Relaxed structures from a DFT study of interstitial Cl in amorphous In-Ga-Zn oxide (In:Ga:Zn = 1:1:2)

They can include metastable forms and reference structures, such as a clean host or a free molecule. Learned potentials proposed many of the starting structures, and made any amorphous part.

A periodic cell (ClGa18In18O90Zn36, charge -1), relaxed in r2SCAN:
163
Lattice="12.8108 0 0 0 12.8108 0 0 0 12.8108" pbc="T T T"
O 10.643 0.166 0.02
Ga 1.47 0.174 0.08
Zn 0.229 4.327 0.106
O 6.769 5.192 0.27
O 11.913 5.874 0.41
Ga 3.232 3.206 0.489
Zn 7.294 7.101 0.52
O 8.708 10.286 0.549
O 2.498 1.574 0.624
O 3.896 9.051 0.556
O 2.025 4.591 0.685
Zn 1.953 8.572 0.727
Ga 9.144 12.076 0.663
In 4.375 11.253 0.773
O 5.078 0.441 0.907
O 12.071 2.694 0.892
Ga 6.81 0.811 0.988
O 4.408 5.976 1.303
Ga 11.473 9.824 1.336
Ga 10.532 3.54 1.53
O 7.106 2.587 1.591
O 0.638 12.669 1.721
Ga 2.691 5.79 1.938
O 10.823 8.197 1.931
O 0.537 9.622 1.87
In 11.541 0.658 2.003
In 5.862 4.475 2.031
O 4.25 3.154 2.094
Zn 5.042 8.471 2.084
Zn 7.65 9.88 2.131
O 10.716 11.364 2.12
O 8.038 12.715 2.067
Zn 3.66 1.026 2.181
Zn 11.545 6.396 2.24
O 1.703 7.309 2.154
O 7.034 7.953 2.178
O 5.781 10.406 2.305
O 9.969 2.029 2.36
O 3.419 11.843 2.549
O 10.303 4.976 2.61
In 1.509 11.175 2.913
In 8.207 1.734 3.324
Ga 0.597 8.365 3.419
O 7.013 5.228 3.503
O 2.598 5 3.607
Zn 5.144 11.559 3.645
Zn 10.097 8.374 3.708
Zn 9.866 11.444 3.823
Cl 0.12 3.464 3.867
O 4.821 7.805 3.886
O 2.997 1.506 4.026
Zn 3.53 3.355 3.951
O 8.744 9.81 3.971
O 11.857 0.597 4.104
O 12.691 6.672 4.062
O 6.092 0.518 4.219
In 6.971 7.235 4.246
O 11.954 9.264 4.226
Zn 9.318 4.831 4.256
O 2.058 9.262 4.27
In 0.989 1.106 4.599
O 8.956 0.271 4.656
Ga 1.298 5.626 4.728
O 9.292 6.877 4.679
O 1.334 11.905 4.809
O 8.226 3.201 4.88
Ga 3.45 8.243 4.965
Zn 6.617 4.208 5.199
Zn 4.379 0.763 5.258
O 4.738 3.717 5.43
O 4.325 11.544 5.403
Ga 7.344 0.11 5.547
O 2.687 6.685 5.632
Zn 10.713 0.337 5.659
O 10.439 11.149 5.743
O 10.589 4.517 5.796
O 6.942 8.747 5.82
In 11.252 6.464 5.921
Ga 8.505 9.903 5.867
Ga 11.796 9.918 5.941
Zn 4.355 5.623 5.951
O 6.248 6.02 5.992
In 2.428 10.822 6.155
O 7.351 11.288 6.324
O 0.528 5.285 6.403
Zn 5.54 10.325 6.433
O 0.905 1.815 6.532
In 12.177 3.319 6.46
O 3.788 9.192 6.573
Zn 8.731 2.589 6.748
O 11.072 8.391 6.705
O 7.194 1.328 6.88
O 10.552 1.801 6.89
O 0.459 10.312 6.967
O 4.091 1.257 7.082
Zn 6.825 7.401 7.233
Zn 4.237 3.187 7.381
Zn 1.932 6.149 7.476
O 3.585 4.993 7.708
O 8.97 9.619 7.658
Zn 2.222 1.083 7.785
O 10.909 6.245 8.045
O 8.159 3.828 8.165
O 5.537 11.178 8.244
O 2.324 11.854 8.152
In 5.824 0.684 8.325
Zn 9.244 5.325 8.343
Ga 10.04 8.13 8.303
O 8.367 7.074 8.435
Zn 3.844 8.608 8.481
Ga 0.522 11.317 8.508
O 12.322 3.29 8.557
Zn 11.312 1.465 8.656
O 2.218 7.563 8.685
O 5.497 7.602 8.674
In 7.671 10.793 8.772
O 5.43 2.771 8.948
O 12.107 12.573 8.937
Zn 4.538 5.901 9.094
O 2.502 2.152 9.364
Zn 3.947 11.486 9.376
Ga 6.892 3.714 9.517
In 11.974 5.107 9.536
O 7.433 12.712 9.52
Zn 0.921 2.733 9.982
O 10.573 8.491 10.024
O 6.215 5.354 10.117
O 0.375 10.409 10.119
O 4.7 0.302 10.188
In 7.155 7.365 10.168
O 3.718 9.659 10.214
O 10.004 5.095 10.298
O 7.541 9.408 10.304
O 10.414 1.646 10.393
Zn 4.12 2.189 10.436
O 0.131 6.651 10.403
Ga 1.905 7.1 10.457
O 9.691 11.413 10.553
Zn 8.917 0.433 10.673
O 3.408 6.119 10.724
Zn 9.581 3.301 10.778
Zn 12.341 8.605 10.845
O 7.686 2.848 10.922
In 11.677 11.801 11.025
O 12.623 3.657 11.147
Zn 2.016 10.263 11.145
Zn 6.253 12.332 11.147
O 0.283 0.511 11.548
In 9.323 9.513 11.468
O 1.479 8.442 11.697
Ga 4.857 9.147 11.658
O 5.812 7.59 11.848
Zn 11.702 1.874 11.944
O 4.367 3.463 11.897
In 4.921 5.558 12.008
O 8.663 7.365 11.973
O 5.625 10.755 12.007
In 10.167 5.986 12.194
O 7.744 0.211 12.298
O 11.463 9.884 12.295
O 2.494 11.501 12.509
Zn 7.681 3.51 12.72
O 9.595 3.986 12.778

A periodic cell (ClGa18In18O90Zn36, charge -1), relaxed in HSE06:
163
Lattice="12.8108 0 0 0 12.8108 0 0 0 12.8108" pbc="T T T"
O 10.646 0.163 0.037
Ga 1.476 0.163 0.084
Zn 0.211 4.338 0.089
O 6.749 5.19 0.269
O 11.874 5.875 0.385
Ga 3.216 3.209 0.486
Zn 7.268 7.102 0.514
O 8.717 10.292 0.548
O 2.507 1.566 0.605
O 3.895 9.063 0.564
O 2.002 4.577 0.693
Zn 1.952 8.57 0.735
Ga 9.152 12.077 0.673
In 4.375 11.261 0.767
O 5.091 0.428 0.927
O 12.068 2.699 0.88
Ga 6.817 0.807 0.999
O 4.38 5.938 1.279
Ga 11.479 9.825 1.344
Ga 10.535 3.534 1.521
O 7.104 2.579 1.601
O 0.638 12.663 1.716
Ga 2.671 5.781 1.933
O 0.543 9.631 1.887
In 11.548 0.655 1.996
In 5.834 4.463 2.009
O 10.841 8.204 1.954
O 4.235 3.148 2.088
O 1.686 7.3 2.149
Zn 5.048 8.52 2.108
Zn 7.658 9.878 2.134
O 10.725 11.361 2.133
O 8.049 12.725 2.069
Zn 3.649 1.027 2.173
Zn 11.537 6.396 2.222
O 7.031 7.956 2.183
O 9.981 2.025 2.349
O 5.789 10.425 2.302
O 3.408 11.837 2.533
O 10.319 4.961 2.608
In 1.506 11.186 2.914
In 8.237 1.738 3.319
Ga 0.591 8.37 3.427
O 6.951 5.224 3.482
O 2.584 5.001 3.604
Zn 5.137 11.589 3.632
Zn 10.111 8.366 3.732
Zn 3.514 3.352 3.944
Cl 0.13 3.472 3.897
O 4.808 7.814 3.887
Zn 9.904 11.43 3.856
O 2.985 1.5 4.028
O 8.763 9.807 3.989
O 11.875 0.635 4.085
O 12.693 6.681 4.074
O 6.084 0.517 4.234
In 6.943 7.207 4.232
O 11.957 9.259 4.25
Zn 9.369 4.826 4.276
O 2.054 9.256 4.275
In 0.992 1.106 4.615
O 8.961 0.281 4.655
Ga 1.291 5.632 4.728
O 9.299 6.863 4.685
O 1.325 11.904 4.803
O 8.235 3.206 4.867
Ga 3.442 8.243 4.969
Zn 6.609 4.197 5.167
Zn 4.368 0.76 5.265
O 4.733 3.697 5.422
O 4.286 11.541 5.384
Ga 7.352 0.107 5.535
Zn 10.733 0.366 5.648
O 2.7 6.677 5.623
O 10.624 4.531 5.81
O 6.915 8.706 5.798
Ga 8.432 9.86 5.848
O 10.502 11.199 5.752
Zn 4.357 5.6 5.942
In 11.265 6.473 5.943
O 6.249 6.003 5.979
Ga 11.797 9.926 5.955
In 2.406 10.818 6.148
O 7.31 11.268 6.266
O 0.534 5.299 6.407
Zn 5.499 10.352 6.425
O 0.912 1.818 6.537
In 12.196 3.33 6.468
O 3.769 9.201 6.573
Zn 8.734 2.591 6.75
O 11.064 8.397 6.714
O 7.222 1.299 6.891
O 10.568 1.822 6.891
O 0.464 10.308 6.979
O 4.117 1.246 7.096
Zn 6.814 7.374 7.227
Zn 4.258 3.181 7.381
Zn 1.957 6.144 7.467
O 8.941 9.626 7.628
O 3.603 4.988 7.706
Zn 2.242 1.079 7.79
O 10.903 6.256 8.055
O 2.323 11.85 8.148
O 8.165 3.834 8.174
O 5.55 11.179 8.239
In 5.853 0.691 8.336
Ga 10.026 8.144 8.301
Zn 9.234 5.344 8.361
O 8.357 7.089 8.446
Zn 3.844 8.615 8.482
Ga 0.525 11.318 8.515
O 12.327 3.318 8.554
Zn 11.311 1.461 8.655
O 2.237 7.548 8.691
O 5.497 7.605 8.673
In 7.648 10.773 8.76
O 5.451 2.769 8.946
O 12.127 12.579 8.952
Zn 4.53 5.909 9.103
O 2.515 2.165 9.36
Zn 3.958 11.498 9.367
Ga 6.895 3.729 9.518
In 11.96 5.118 9.543
O 7.451 12.681 9.517
Zn 0.932 2.774 9.941
O 10.563 8.51 10.016
O 6.215 5.364 10.117
O 0.376 10.407 10.121
O 4.727 0.305 10.178
In 7.139 7.381 10.168
O 3.722 9.672 10.215
O 10.006 5.088 10.305
O 7.563 9.409 10.299
O 10.413 1.649 10.395
Zn 4.131 2.191 10.431
O 0.137 6.654 10.383
Ga 1.907 7.098 10.456
O 9.723 11.408 10.579
Zn 8.934 0.406 10.681
O 3.4 6.109 10.731
Zn 9.565 3.293 10.781
Zn 12.337 8.601 10.837
O 7.674 2.867 10.926
In 11.694 11.787 11.035
O 12.631 3.663 11.13
Zn 2.015 10.25 11.149
Zn 6.268 12.326 11.152
In 9.331 9.517 11.471
O 0.278 0.483 11.565
O 1.489 8.431 11.699
Ga 4.841 9.152 11.669
O 5.796 7.594 11.836
Zn 11.722 1.867 11.934
O 4.351 3.469 11.9
In 4.913 5.554 12.002
O 8.654 7.363 11.977
O 5.616 10.754 12.008
In 10.128 5.969 12.193
O 7.746 0.213 12.306
O 11.469 9.874 12.305
O 2.503 11.502 12.501
Zn 7.672 3.51 12.73
O 9.581 3.984 12.783

A periodic cell (Ga18In18O90Zn36), relaxed in r2SCAN:
162
Lattice="12.8108 0 0 0 12.8108 0 0 0 12.8108" pbc="T T T"
Zn 0.256 4.398 0.112
O 6.8 5.196 0.287
O 11.951 5.973 0.348
Ga 3.201 3.26 0.515
O 3.866 9.114 0.521
O 2.479 1.609 0.588
Zn 7.311 7.103 0.551
O 8.699 10.312 0.631
O 2.035 4.668 0.715
Zn 1.915 8.579 0.714
In 4.38 11.304 0.758
Ga 9.161 12.101 0.76
O 5.09 0.486 0.898
O 12.127 2.715 0.915
Ga 6.819 0.833 1.113
O 4.457 5.947 1.372
Ga 11.429 9.829 1.378
Ga 10.547 3.533 1.461
O 0.576 12.567 1.512
O 7.166 2.622 1.638
In 11.59 0.688 1.968
In 5.892 4.408 2.018
Ga 2.728 5.839 1.994
O 10.758 8.219 1.989
O 0.447 9.587 2.018
O 9.909 1.972 2.134
O 4.26 3.127 2.07
Zn 5.005 8.619 2.06
Zn 3.624 1.048 2.174
Zn 11.524 6.409 2.19
O 1.842 7.407 2.194
O 6.981 7.986 2.186
Zn 7.625 9.918 2.219
O 10.715 11.406 2.168
O 8.039 12.707 2.17
O 5.763 10.513 2.364
O 3.365 11.87 2.504
O 10.351 4.915 2.593
In 1.445 11.238 2.885
In 8.322 1.765 3.376
O 7.108 5.213 3.467
Ga 0.661 8.26 3.506
O 2.493 4.947 3.585
Zn 5.066 11.678 3.702
O 12.711 6.473 3.839
O 4.73 7.94 3.827
Zn 10.098 8.291 3.79
Zn 3.525 3.385 3.89
Zn 9.91 11.446 3.913
O 11.844 0.86 4.028
O 2.934 1.554 3.999
Zn 9.097 4.988 4.022
O 8.829 9.78 3.998
O 6.073 0.698 4.206
In 6.636 7.146 4.178
O 2.024 9.268 4.389
Ga 0.977 5.121 4.558
O 11.973 8.794 4.609
O 8.999 0.287 4.73
In 0.954 1.296 4.659
O 0.252 3.433 4.688
O 1.144 11.981 4.745
O 9.714 6.665 4.811
O 8.401 3.286 4.925
Ga 3.453 8.262 5.061
Zn 6.655 4.08 5.217
Zn 4.412 1.101 5.306
O 4.814 3.552 5.294
O 4.133 11.82 5.403
Ga 7.307 0.105 5.473
Zn 10.838 0.425 5.647
O 2.962 6.658 5.698
O 10.693 11.259 5.72
O 7.117 8.388 5.756
Ga 8.225 9.819 5.779
O 6.989 11.162 5.769
In 11.495 6.642 5.924
Zn 4.327 5.341 6.007
O 6.217 5.862 5.969
Ga 11.783 9.864 6.112
In 2.304 10.906 6.067
O 0.54 5.55 6.35
Zn 5.275 10.698 6.543
In 12.327 3.331 6.636
O 3.807 9.361 6.594
O 0.847 1.544 6.705
Zn 8.721 2.529 6.839
O 7.288 1.19 6.926
O 10.609 1.928 6.88
O 0.494 10.271 7.047
O 11.082 8.361 7.087
O 4.108 1.333 7.193
Zn 6.815 7.2 7.225
O 11.032 5.11 7.395
Zn 1.998 6.34 7.351
O 8.812 9.881 7.575
O 3.514 4.963 7.806
Zn 2.248 0.964 7.857
Zn 3.845 3.121 7.956
O 8.132 3.85 8.171
Zn 9.321 5.332 8.243
O 2.343 11.807 8.247
O 5.654 11.329 8.326
In 5.841 0.773 8.396
O 8.476 7.082 8.413
Ga 9.78 8.479 8.39
Zn 3.913 8.665 8.457
Zn 11.35 1.398 8.638
Ga 0.539 11.296 8.569
O 12.549 3.057 8.681
O 2.299 7.631 8.691
O 5.541 7.585 8.656
In 7.759 10.962 9.019
O 12.013 12.465 8.957
O 5.445 2.77 9.114
Zn 4.5 5.947 9.124
O 2.62 2.178 9.403
In 12.135 4.918 9.482
Zn 3.982 11.519 9.46
Ga 6.906 3.752 9.557
O 7.434 0.079 9.653
O 10.146 5.159 10.143
O 6.22 5.386 10.14
O 10.509 8.527 10.063
Zn 0.958 2.392 10.192
O 0.106 6.653 10.187
In 7.163 7.339 10.174
O 3.77 9.675 10.221
O 0.349 10.42 10.193
O 4.703 0.305 10.3
O 7.622 9.351 10.275
O 10.444 1.691 10.388
Ga 1.887 7.097 10.413
O 9.581 11.408 10.532
Zn 4.179 2.143 10.636
Zn 9.618 3.381 10.675
Zn 8.936 0.539 10.807
O 3.405 6.163 10.77
Zn 12.316 8.625 10.809
O 7.76 2.905 10.941
In 11.615 11.814 11.032
Zn 2.038 10.217 11.14
O 12.716 3.654 11.19
Zn 6.257 12.442 11.283
O 0.336 0.65 11.406
In 9.3 9.514 11.583
O 1.411 8.408 11.688
Ga 4.89 9.177 11.671
O 5.833 7.614 11.867
Zn 11.689 1.938 11.955
O 4.382 3.515 11.963
O 8.67 7.349 11.979
O 5.697 10.768 12.037
In 4.927 5.598 12.052
In 10.252 6.042 12.058
O 11.418 9.894 12.329
O 7.781 0.266 12.415
O 2.551 11.563 12.387
Zn 7.766 3.539 12.744
O 9.682 4.049 12.684
O 10.666 0.119 12.764
Ga 1.497 0.206 12.778
